Relaxed structures from a DFT study of N on C's site next to Si on C's site in C (Fd-3m)

They can include metastable forms and reference structures, such as a clean host or a free molecule. Learned potentials proposed many of the starting structures, and made any amorphous part.

A periodic cell (C254NSi, charge +1), relaxed in r2SCAN:
256
Lattice="-7.1195 7.1195 7.1195 7.1195 -7.1195 7.1195 7.1195 7.1195 -7.1195" pbc="T T T"
C 7.893 6.132 -4.351
C 6.218 8.003 -4.449
C 5.326 5.334 -3.554
C 8.886 5.309 -3.529
C 7.081 7.107 -3.521
C 9.786 2.667 -2.668
C 4.442 4.447 -2.667
C 4.445 8.007 -2.669
C 8.005 4.428 -2.648
C 6.201 6.228 -2.643
C 3.558 1.784 -1.783
C 7.119 1.777 -1.778
C 8.896 3.549 -1.769
C 5.336 3.558 -1.778
C 3.555 5.341 -1.778
C 7.113 5.335 -1.769
C 5.325 7.117 -1.766
C 3.558 8.897 -1.782
C 9.786 0.89 -0.89
C 4.448 2.669 -0.889
C 8.008 2.664 -0.884
C 11.562 2.673 -0.893
C 6.225 4.447 -0.884
C 9.786 4.449 -0.887
C 2.666 4.454 -0.891
C 0.889 6.232 -0.89
C 4.441 6.23 -0.882
C 8.006 6.228 -0.885
C 2.668 8.008 -0.89
C 6.226 8.008 -0.885
C 4.451 9.784 -0.893
C 2.67 11.543 -0.917
C 7.121 0 0
C 10.674 0.001 0
C 1.776 1.819 -0.039
C 5.343 1.781 -0.001
C 8.897 1.778 0.003
C 12.446 1.784 -0.003
C 3.558 3.564 -0.003
C 7.119 3.559 0.003
C 10.675 3.561 0.001
C 1.778 5.343 0
C 5.336 5.34 0.003
C 8.898 5.34 0.002
C 0.001 7.121 0.003
C 3.555 7.119 0.003
C 7.117 7.119 0.003
C 1.779 8.897 -0.001
C 5.339 8.897 0.001
C 3.563 10.669 -0.005
C 1.791 12.421 -0.037
N 0.795 0.984 0.796
C 9.786 -0.889 0.892
C 13.338 -0.89 0.897
C 4.461 0.891 0.889
C 8.009 0.889 0.891
C 11.561 0.891 0.889
C 2.669 2.68 0.897
C 6.233 2.673 0.892
C 9.786 2.67 0.89
C 0.887 4.457 0.889
C 4.449 4.453 0.893
C 8.009 4.45 0.891
C -0.891 6.232 0.89
C 2.667 6.232 0.892
C 6.228 6.23 0.892
C 0.889 8.009 0.891
C 4.448 8.009 0.891
C 2.67 9.784 0.888
C 0.887 11.557 0.889
C 7.12 -1.78 1.78
C 10.675 -1.78 1.781
Si 1.787 -0.008 1.789
C 5.345 0.001 1.78
C 8.898 0 1.78
C 12.448 0 1.78
C -0.041 1.819 1.777
C 3.596 1.817 1.793
C 7.121 1.781 1.781
C 10.674 1.781 1.78
C 1.779 3.57 1.78
C 5.352 3.573 1.782
C 8.898 3.56 1.78
C -0.002 5.343 1.78
C 3.559 5.343 1.781
C 7.121 5.343 1.78
C 1.779 7.12 1.78
C 5.338 7.12 1.78
C -0.002 8.897 1.781
C 3.559 8.897 1.78
C 1.778 10.672 1.78
C -0.038 12.421 1.793
C 9.786 -2.67 2.67
C 4.457 -0.889 2.669
C 8.009 -0.889 2.669
C 11.561 -0.893 2.673
C 6.233 0.892 2.672
C 9.786 0.889 2.669
C 0.896 2.68 2.671
C 4.474 2.697 2.672
C 8.01 2.67 2.67
C 11.564 2.671 2.668
C 9.788 4.45 2.668
C -0.893 4.454 2.668
C 2.671 4.456 2.673
C 6.235 4.458 2.67
C 0.89 6.232 2.669
C 4.448 6.232 2.67
C -0.892 8.008 2.67
C 2.668 8.009 2.669
C 0.886 9.784 2.672
C 4.449 9.787 2.668
C -0.918 11.543 2.672
C 2.667 11.56 2.669
C 2.766 1.005 2.768
C 7.119 -3.558 3.557
C 5.341 -1.78 3.56
C 8.897 -1.778 3.558
C 3.589 0.012 3.59
C 7.12 0.001 3.56
C 10.675 0 3.56
C -1.785 1.784 3.56
C 1.791 1.817 3.598
C 5.349 1.786 3.564
C 8.898 1.777 3.557
C -0.005 3.564 3.56
C 3.564 3.572 3.566
C 7.121 3.563 3.56
C 10.677 3.558 3.557
C -1.78 5.341 3.557
C 1.779 5.343 3.56
C 5.34 5.343 3.559
C 0.002 7.119 3.557
C 3.556 7.12 3.558
C -1.784 8.897 3.56
C 1.778 8.897 3.56
C 5.337 8.899 3.557
C -0.007 10.669 3.564
C 3.558 10.676 3.56
C 4.447 -2.668 4.448
C 8.007 -2.665 4.445
C 8.009 0.89 4.449
C -0.891 2.669 4.45
C 9.788 2.663 4.442
C -2.668 4.447 4.443
C 8.011 4.449 4.447
C -0.884 6.23 4.442
C 6.227 6.232 4.446
C -2.67 8.007 4.447
C 0.889 8.009 4.449
C 4.443 8.011 4.445
C 2.667 -0.889 4.459
C 6.231 -0.888 4.451
C 9.786 -0.89 4.45
C 0.887 0.891 4.463
C 4.47 0.893 4.472
C 2.67 2.697 4.476
C 6.234 2.673 4.453
C 0.891 4.453 4.451
C 4.451 4.456 4.453
C 2.668 6.232 4.45
C -0.894 9.784 4.453
C 5.336 -3.557 5.338
C 8.898 -3.549 5.33
C 3.558 -1.78 5.343
C 7.119 -1.777 5.338
C 1.778 0.001 5.347
C 8.898 0 5.34
C -0.002 1.781 5.345
C 7.121 1.779 5.341
C 8.9 3.547 5.327
C -1.78 3.558 5.338
C 5.34 3.562 5.341
C -3.555 5.334 5.328
C 0.001 5.34 5.337
C 3.557 5.343 5.341
C 7.114 5.34 5.336
C -1.768 7.117 5.327
C 1.778 7.12 5.34
C 5.328 7.12 5.33
C 3.555 8.899 5.338
C 5.349 0.002 5.351
C 3.563 1.786 5.351
C 1.781 3.573 5.353
C 8.002 -4.429 6.21
C 6.225 -2.664 6.226
C 4.449 -0.888 6.232
C 2.67 0.892 6.235
C 6.234 0.89 6.235
C 0.89 2.673 6.234
C 4.451 2.673 6.235
C 8.01 2.666 6.227
C -0.886 4.447 6.227
C 2.668 4.458 6.237
C 6.229 4.45 6.23
C -2.645 6.228 6.203
C 0.89 6.23 6.229
C 4.444 6.232 6.228
C -4.451 8.003 6.22
C -0.887 8.008 6.227
C 6.208 8.016 6.21
C 7.114 -3.548 7.116
C 5.337 -1.777 7.12
C 3.559 0.001 7.122
C 1.779 1.781 7.122
C 5.339 1.779 7.122
C 0.001 3.559 7.121
C 3.558 3.563 7.122
C 7.117 3.555 7.119
C -1.77 5.335 7.114
C 1.779 5.343 7.123
C 5.335 5.34 7.116
C -3.523 7.107 7.083
C 7.079 7.122 7.08
C -4.353 6.132 7.894
C 6.208 -4.429 8.004
C 4.444 -2.665 8.009
C 2.668 -0.889 8.01
C 0.89 0.889 8.011
C 4.448 0.89 8.011
C -0.886 2.664 8.01
C 2.668 2.67 8.011
C 6.226 2.666 8.011
C -2.65 4.428 8.007
C 4.445 4.449 8.013
C 0.89 4.45 8.01
C -0.886 6.228 8.008
C 5.328 -3.549 8.9
C 3.556 -1.778 8.899
C 1.779 0 8.899
C 5.338 0 8.899
C 0.001 1.778 8.899
C 3.555 1.777 8.9
C -1.771 3.549 8.897
C 5.325 3.547 8.902
C 1.778 3.56 8.899
C -3.531 5.309 8.888
C 0.89 -0.889 9.788
C 4.448 -0.89 9.787
C -0.891 0.89 9.788
C 2.667 0.889 9.788
C 0.889 2.67 9.788
C 4.441 2.663 9.789
C -0.889 4.449 9.788
C 1.779 -1.78 10.676
C -0.002 0.001 10.676
C 3.559 0 10.676
C 1.778 1.781 10.676
C 3.555 3.558 10.679
C 2.671 -0.893 11.563
C 0.887 0.891 11.562
C -0.895 2.673 11.564
C 2.666 2.671 11.565
C 1.779 0 12.449
C -0.005 1.784 12.448
C 0.896 -0.89 13.339

A periodic cell (C254NSi, net moment 1 μB), relaxed in r2SCAN:
256
Lattice="-7.1195 7.1195 7.1195 7.1195 -7.1195 7.1195 7.1195 7.1195 -7.1195" pbc="T T T"
C 7.892 6.138 -4.369
C 10.677 3.559 -3.56
C 5.328 5.334 -3.557
C 8.884 5.317 -3.54
C 7.085 7.111 -3.531
C 6.225 2.666 -2.666
C 9.788 2.669 -2.668
C 4.443 4.449 -2.667
C 8.006 4.433 -2.653
C 4.451 8.009 -2.674
C 6.205 6.231 -2.649
C 3.55 1.785 -1.773
C 7.119 1.779 -1.777
C 10.678 1.779 -1.78
C 5.337 3.56 -1.778
C 8.897 3.552 -1.771
C 3.558 5.345 -1.779
C 7.115 5.338 -1.773
C 1.78 7.121 -1.782
C 5.329 7.12 -1.77
C 3.562 8.897 -1.785
C 2.655 0.893 -0.88
C 6.231 0.891 -0.89
C 9.788 0.891 -0.889
C 4.449 2.676 -0.886
C 8.009 2.666 -0.885
C 9.789 4.448 -0.888
C 2.672 4.462 -0.89
C 6.228 4.451 -0.886
C 0.89 6.234 -0.89
C 4.445 6.235 -0.885
C 8.008 6.23 -0.887
C 2.671 8.009 -0.892
C 4.452 9.785 -0.893
C 2.668 11.54 -0.917
C 7.12 0.002 0.002
C 5.342 1.783 0
C 8.899 1.779 0.002
C 12.464 1.773 0.003
C 1.789 1.873 0.005
C 3.576 3.586 0.003
C 7.12 3.56 0.002
C 1.78 5.35 0
C 5.343 5.348 0.003
C 0.002 7.122 0.003
C 3.558 7.123 0.002
C 1.78 8.897 -0.002
C 3.562 10.669 -0.006
C 1.784 12.414 -0.044
C 6.231 -0.89 0.89
C 9.787 -0.889 0.892
C 4.458 0.894 0.891
C 8.01 0.889 0.89
C 11.57 0.889 0.888
N 0.922 1.186 0.924
C 2.699 2.721 0.895
C 6.233 2.673 0.89
C 9.79 2.669 0.889
C 0.891 4.467 0.892
C 4.46 4.466 0.892
C 8.011 4.451 0.89
C -0.892 6.234 0.892
C 2.669 6.237 0.891
C 6.232 6.234 0.891
C 0.89 8.009 0.891
C 4.45 8.011 0.891
C 2.67 9.785 0.888
C 0.884 11.552 0.886
C 7.119 -1.78 1.781
Si 1.753 0.033 1.755
C 5.343 0.002 1.78
C 8.899 0 1.779
C 12.462 -0.003 1.767
C 3.597 1.821 1.795
C 7.122 1.779 1.777
C 10.68 1.779 1.778
C 0.003 1.873 1.791
C 1.788 3.592 1.79
C 5.354 3.575 1.781
C 8.9 3.559 1.778
C -0.001 5.35 1.782
C 7.123 5.344 1.78
C 3.563 5.351 1.781
C -1.783 7.121 1.782
C 1.779 7.124 1.78
C 5.34 7.123 1.78
C -0.003 8.897 1.782
C 3.559 8.899 1.78
C 1.776 10.672 1.778
C -0.045 12.414 1.786
C 6.23 -2.671 2.671
C 9.785 -2.67 2.671
C 4.454 -0.886 2.67
C 8.009 -0.889 2.669
C 11.568 -0.891 2.667
C -0.882 0.893 2.657
C 6.233 0.891 2.67
C 9.79 0.888 2.666
C 0.893 2.721 2.7
C 4.475 2.697 2.672
C 8.01 2.665 2.664
C -0.892 4.462 2.673
C 2.675 4.468 2.677
C 6.237 4.455 2.666
C 0.89 6.237 2.671
C 4.449 6.235 2.668
C -0.894 8.009 2.672
C 2.667 8.011 2.668
C 0.886 9.785 2.672
C -0.918 11.54 2.669
C 2.665 11.564 2.666
C 2.772 0.991 2.774
C 7.122 3.552 3.55
C 7.119 -3.56 3.562
C 10.673 -3.561 3.562
C 5.34 -1.779 3.56
C 8.898 -1.777 3.558
C 3.593 0.017 3.594
C 7.12 0 3.559
C 10.68 0 3.556
C -1.775 1.785 3.552
C 1.793 1.821 3.599
C 5.35 1.784 3.564
C 8.901 1.775 3.553
C 0.001 3.586 3.577
C 3.565 3.574 3.566
C -1.781 5.345 3.559
C 5.339 5.341 3.555
C 8.897 5.336 3.556
C 1.78 5.351 3.565
C 0.001 7.123 3.559
C 3.554 7.123 3.555
C 7.117 7.118 3.559
C -1.787 8.897 3.563
C 1.778 8.899 3.561
C 5.337 8.899 3.56
C -0.008 10.669 3.564
C 4.448 -2.669 4.449
C 8.009 -2.662 4.447
C 9.789 -0.887 4.448
C 8.011 0.889 4.447
C 6.234 2.667 4.449
C 9.79 2.661 4.44
C -2.669 4.449 4.445
C 8.008 4.431 4.431
C -0.886 6.235 4.446
C 6.224 6.223 4.439
C 4.439 8.008 4.44
C 6.229 -4.452 4.454
C 9.784 -4.446 4.451
C 2.668 -0.886 4.456
C 6.231 -0.887 4.451
C 0.889 0.894 4.46
C 4.473 0.891 4.474
C -0.888 2.676 4.451
C 2.671 2.697 4.477
C 0.89 4.466 4.462
C 4.45 4.454 4.452
C 2.667 6.235 4.451
C -2.675 8.009 4.453
C 0.889 8.011 4.451
C 7.121 -5.347 5.347
C 5.339 -3.559 5.341
C 8.898 -3.545 5.333
C 3.558 -1.779 5.342
C 7.119 -1.774 5.338
C 1.778 0.002 5.345
C -0.002 1.783 5.344
C 7.121 1.777 5.339
C 8.901 3.541 5.322
C -1.78 3.56 5.339
C 5.337 3.553 5.338
C -3.559 5.334 5.33
C 0.001 5.348 5.345
C 3.554 5.341 5.341
C 7.116 5.307 5.31
C -1.772 7.12 5.33
C 1.779 7.123 5.342
C 5.318 7.117 5.319
C 5.351 0.003 5.352
C 3.563 1.784 5.352
C 1.779 3.575 5.356
C 4.453 -4.452 6.23
C 8.008 -4.42 6.219
C 6.226 -2.66 6.228
C 4.449 -0.887 6.233
C -0.892 0.891 6.233
C 2.669 0.891 6.234
C 6.234 0.889 6.236
C 0.889 2.673 6.235
C 4.447 2.667 6.235
C 8.01 2.662 6.225
C 6.222 4.433 6.223
C -0.888 4.451 6.23
C 2.665 4.455 6.238
C -2.651 6.231 6.207
C 0.889 6.234 6.234
C 4.437 6.223 6.226
C 7.989 6.191 6.201
C 6.215 7.981 6.217
C 6.971 6.942 6.973
C 3.561 -3.56 7.12
C 7.116 -3.539 7.117
C 1.78 -1.78 7.121
C 5.337 -1.774 7.121
C 0 0.002 7.122
C 3.558 0 7.122
C -1.779 1.779 7.12
C 1.776 1.779 7.123
C 5.338 1.777 7.123
C 7.114 3.548 7.116
C 0 3.56 7.122
C 3.548 3.552 7.124
C -1.774 5.338 7.116
C 1.778 5.343 7.125
C 5.308 5.307 7.118
C -3.533 7.111 7.087
C 3.557 7.118 7.119
C -4.371 6.138 7.893
C 6.217 -4.42 8.01
C 4.445 -2.662 8.01
C 2.668 -0.889 8.011
C 0.889 0.889 8.011
C 4.446 0.889 8.012
C -0.887 2.666 8.011
C 2.662 2.665 8.012
C 6.224 2.662 8.011
C -2.655 4.433 8.008
C 4.43 4.431 8.01
C 0.888 4.451 8.012
C 6.199 6.191 7.991
C 5.332 -3.545 8.899
C 3.556 -1.777 8.899
C 1.778 0 8.901
C 0 1.779 8.901
C 3.552 1.775 8.903
C 5.32 3.541 8.902
C -1.773 3.552 8.898
C 1.776 3.559 8.902
C -3.541 5.317 8.885
C 3.555 5.336 8.899
C 4.449 -4.446 9.786
C 2.67 -2.67 9.787
C 0.89 -0.889 9.789
C 4.446 -0.887 9.791
C -0.89 0.891 9.79
C 2.665 0.888 9.792
C -2.669 2.669 9.789
C 0.888 2.669 9.792
C 4.438 2.661 9.792
C 3.56 -3.561 10.675
C 3.554 0 10.682
C 1.776 1.779 10.682
C 2.666 -0.891 11.57
C 0.886 0.889 11.572
C 1.766 -0.003 12.463

A periodic cell (C254NSi, charge -1), relaxed in r2SCAN:
256
Lattice="-7.1195 7.1195 7.1195 7.1195 -7.1195 7.1195 7.1195 7.1195 -7.1195" pbc="T T T"
C 7.884 6.135 -4.383
C 10.676 3.561 -3.561
C 5.327 5.33 -3.558
C 8.877 5.323 -3.554
C 7.084 7.111 -3.542
C 6.225 2.663 -2.664
C 9.791 2.669 -2.666
C 4.443 4.449 -2.668
C 8.006 4.433 -2.659
C 6.205 6.232 -2.655
C 4.454 8.01 -2.678
C 3.545 1.788 -1.77
C 7.118 1.778 -1.775
C 10.687 1.779 -1.775
C 5.338 3.561 -1.779
C 8.897 3.553 -1.774
C 7.115 5.339 -1.777
C 3.559 5.35 -1.782
C 5.331 7.121 -1.774
C 3.563 8.895 -1.789
C 2.645 0.896 -0.875
C 6.229 0.892 -0.889
C 9.793 0.891 -0.886
C 4.45 2.681 -0.886
C 8.01 2.667 -0.886
C 2.677 4.474 -0.892
C 6.23 4.453 -0.888
C 4.448 6.239 -0.887
C 2.672 8.009 -0.894
C 4.454 9.782 -0.893
C 2.671 11.524 -0.921
C 1.792 12.391 -0.058
C 7.118 0.003 0.003
C 5.338 1.784 0
C 8.901 1.779 0.002
C 1.797 1.941 0.011
C 3.592 3.608 0.002
C 7.12 3.561 0
C 1.782 5.358 0
C 5.349 5.355 0.002
C -0.001 7.124 0.001
C 3.56 7.125 0.002
C 1.78 8.895 -0.003
C 3.564 10.662 -0.009
C 6.227 -0.889 0.89
C 9.789 -0.891 0.891
C 4.449 0.895 0.887
C 8.009 0.89 0.889
C 11.58 0.885 0.89
C 6.231 2.674 0.889
C 9.793 2.669 0.888
C 2.722 2.758 0.886
C 0.893 4.481 0.894
C 4.47 4.479 0.89
C 8.011 4.45 0.888
C 2.673 6.243 0.892
C 6.236 6.238 0.89
C 0.889 8.01 0.891
C 4.452 8.012 0.892
C 2.671 9.781 0.888
C 0.883 11.54 0.884
N 0.992 1.404 0.993
Si 1.611 0.041 1.612
C 7.117 -1.78 1.781
C 5.335 0.002 1.776
C 8.9 0 1.777
C 12.47 -0.014 1.762
C 3.58 1.817 1.785
C 7.12 1.777 1.774
C 10.685 1.778 1.776
C 0.01 1.941 1.799
C 1.795 3.616 1.797
C 5.351 3.575 1.78
C 8.901 3.557 1.775
C 7.123 5.343 1.78
C -0.002 5.358 1.784
C 3.569 5.36 1.784
C 1.781 7.127 1.783
C 5.344 7.125 1.783
C -0.005 8.895 1.782
C 3.562 8.898 1.782
C 1.775 10.667 1.777
C -0.06 12.391 1.794
C -0.876 0.896 2.646
C 6.227 -2.671 2.672
C 9.784 -2.67 2.67
C 4.441 -0.885 2.662
C 8.008 -0.887 2.666
C 11.571 -0.895 2.664
C 6.227 0.891 2.665
C 9.792 0.887 2.663
C 2.72 0.957 2.722
C 4.465 2.691 2.667
C 8.009 2.661 2.659
C 0.884 2.758 2.724
C 9.788 4.449 2.666
C -0.894 4.474 2.678
C 2.678 4.481 2.68
C 6.236 4.453 2.666
C 0.891 6.243 2.674
C 4.455 6.238 2.673
C -0.896 8.009 2.673
C 2.672 8.012 2.674
C 0.887 9.781 2.673
C -0.923 11.524 2.673
C 2.66 11.566 2.662
C -1.771 1.788 3.546
C 8.901 1.772 3.549
C 7.122 3.545 3.544
C 7.119 -3.56 3.566
C 10.671 -3.562 3.561
C 5.333 -1.778 3.555
C 8.896 -1.773 3.554
C 3.567 0.019 3.569
C 7.117 0.001 3.555
C 10.682 0 3.552
C 1.784 1.817 3.581
C 5.342 1.782 3.558
C 0.001 3.608 3.594
C 3.562 3.574 3.564
C 10.679 3.558 3.554
C 5.342 5.341 3.559
C 8.896 5.332 3.555
C -1.783 5.35 3.561
C 1.782 5.36 3.571
C 0 7.125 3.562
C 3.564 7.125 3.566
C 7.119 7.117 3.565
C -1.79 8.895 3.565
C 1.781 8.898 3.564
C -0.01 10.662 3.566
C 4.446 -2.669 4.448
C 8.009 -2.655 4.443
C 2.66 -0.885 4.442
C 6.226 -0.885 4.445
C 9.79 -0.884 4.444
C 8.009 0.888 4.443
C 6.229 2.662 4.444
C 9.79 2.656 4.436
C -2.67 4.449 4.444
C 8.006 4.418 4.424
C -0.888 6.239 4.45
C 6.232 6.218 4.448
C 6.234 -4.456 4.465
C 9.782 -4.443 4.452
C 0.886 0.895 4.45
C 4.457 0.89 4.459
C -0.887 2.681 4.452
C 2.666 2.691 4.466
C 0.889 4.479 4.472
C 4.45 4.452 4.452
C 2.671 6.238 4.457
C -2.68 8.01 4.456
C 0.89 8.012 4.454
C 4.455 8.006 4.457
C 5.341 -3.559 5.343
C 8.898 -3.53 5.328
C 3.554 -1.778 5.335
C 7.116 -1.768 5.335
C 1.775 0.002 5.336
C 5.341 0.004 5.343
C 8.9 0.003 5.335
C -0.002 1.784 5.34
C 3.556 1.782 5.343
C 7.118 1.774 5.335
C 5.335 3.547 5.336
C 8.901 3.532 5.316
C -1.781 3.561 5.339
C -3.56 5.33 5.329
C 3.558 5.341 5.343
C 7.122 5.291 5.304
C -1.776 7.121 5.332
C 1.782 7.125 5.346
C 7.135 -5.349 5.367
C 1.778 3.575 5.353
C 0.001 5.355 5.351
C 5.349 7.113 5.35
C 4.463 -4.456 6.235
C 8.015 -4.394 6.212
C 2.67 -2.671 6.229
C 6.225 -2.652 6.227
C 0.888 -0.889 6.228
C 4.444 -0.885 6.227
C 8.009 -0.881 6.227
C -0.89 0.892 6.23
C 2.664 0.891 6.229
C 6.229 0.888 6.23
C 0.887 2.674 6.233
C 4.442 2.662 6.231
C 8.008 2.656 6.222
C 6.219 4.422 6.22
C -0.89 4.453 6.231
C 2.664 4.453 6.237
C -2.657 6.232 6.207
C 0.889 6.238 6.238
C 4.447 6.218 6.234
C 7.984 6.153 6.2
C 6.27 7.958 6.272
C 5.365 -5.349 7.136
C 3.564 -3.56 7.12
C 7.115 -3.522 7.116
C 1.779 -1.78 7.118
C 5.333 -1.768 7.118
C 0.001 0.003 7.12
C 3.553 0.001 7.118
C -1.777 1.778 7.12
C 1.772 1.777 7.121
C 5.333 1.774 7.12
C 3.543 3.545 7.124
C 7.112 3.54 7.114
C -0.001 3.561 7.122
C -1.779 5.339 7.116
C 1.778 5.343 7.125
C 5.302 5.291 7.123
C 7.065 6.896 7.067
C -3.543 7.111 7.086
C 3.563 7.117 7.121
C -4.385 6.135 7.885
C 6.21 -4.394 8.016
C 4.441 -2.655 8.011
C 2.664 -0.887 8.009
C 6.225 -0.881 8.011
C 0.887 0.89 8.011
C 4.442 0.888 8.01
C -0.887 2.667 8.012
C 2.657 2.661 8.011
C 6.22 2.656 8.01
C -2.66 4.433 8.007
C 4.422 4.418 8.007
C 0.887 4.45 8.012
C 6.199 6.153 7.986
C 5.326 -3.53 8.9
C 3.553 -1.773 8.898
C 1.775 0 8.901
C 5.333 0.003 8.901
C 0 1.779 8.903
C 3.547 1.772 8.903
C 5.315 3.532 8.903
C -1.775 3.553 8.899
C 1.774 3.557 8.902
C -3.556 5.323 8.878
C 3.554 5.332 8.897
C 4.45 -4.443 9.784
C 0.889 -0.891 9.79
C 4.443 -0.884 9.792
C -0.888 0.891 9.795
C 2.661 0.887 9.793
C -2.668 2.669 9.793
C 0.886 2.669 9.795
C 4.434 2.656 9.791
C 3.55 0 10.684
C -1.776 1.779 10.688
C 1.774 1.778 10.686
C 2.662 -0.895 11.572
C 0.889 0.885 11.581
C 1.76 -0.014 12.471
